Relaxed surfaces of KTa2Nb2O6 (P4/mmm)

Miller indices refer to the conventional cell with roughly a = 4.2 Å, c = 8.3 Å. A slab's termination, or an adsorbate's site, needn't be the most stable one. Unless it was free, the lattice is the bulk crystal's, which may come from another functional.

A (001) slab with H added as an adsorbate (HK2Nb4O12Ta4), relaxed in RPBE with the first 10 atoms held:
23
Lattice="4.1821 4.1821 0 -4.1821 4.1821 0 0 0 21.8977" pbc="T T F"
K 0 0 6.429
K 0 4.182 6.429
O -2.091 2.091 6.677
O 2.091 2.091 6.677
Ta -2.091 2.091 8.56
O 0 2.091 8.567
Ta 2.091 2.091 8.56
O -2.091 4.182 8.567
O 2.091 4.182 8.567
O 0 6.273 8.567
O -4.181 4.182 10.708
O 0.001 4.182 10.708
Nb -0.006 2.091 10.804
Nb -2.09 4.175 10.803
Nb 2.092 4.19 10.803
Nb 0.009 6.273 10.803
Ta -2.09 2.091 12.812
O -0.009 2.091 12.914
O -2.09 4.172 12.914
O 2.092 4.192 12.914
Ta -2.09 6.273 12.925
O 0.01 6.273 12.914
H -2.089 6.273 14.73

A (001) slab with CH3 added as an adsorbate (CH3K2Nb4O12Ta4), relaxed in RPBE with the first 10 atoms held:
26
Lattice="4.1821 4.1821 0 -4.1821 4.1821 0 0 0 21.8977" pbc="T T F"
K 0 0 6.429
K 0 4.182 6.429
O -2.091 2.091 6.677
O 2.091 2.091 6.677
Ta -2.091 2.091 8.56
O 0 2.091 8.567
Ta 2.091 2.091 8.56
O -2.091 4.182 8.567
O 2.091 4.182 8.567
O 0 6.273 8.567
O 0.001 0.001 10.71
O 0.001 4.183 10.71
Nb -0.009 2.092 10.794
Nb -2.09 4.173 10.794
Nb 2.092 4.189 10.797
Nb 0.007 6.274 10.797
Ta -2.089 2.094 12.797
O -0.006 2.091 12.911
O -2.092 4.176 12.911
O 2.09 4.195 12.91
O 0.013 6.273 12.911
Ta 2.094 2.095 12.952
C 2.137 2.14 15.178
H 2.86 2.89 15.534
H 1.15 2.4 15.59
H -1.751 5.346 15.593
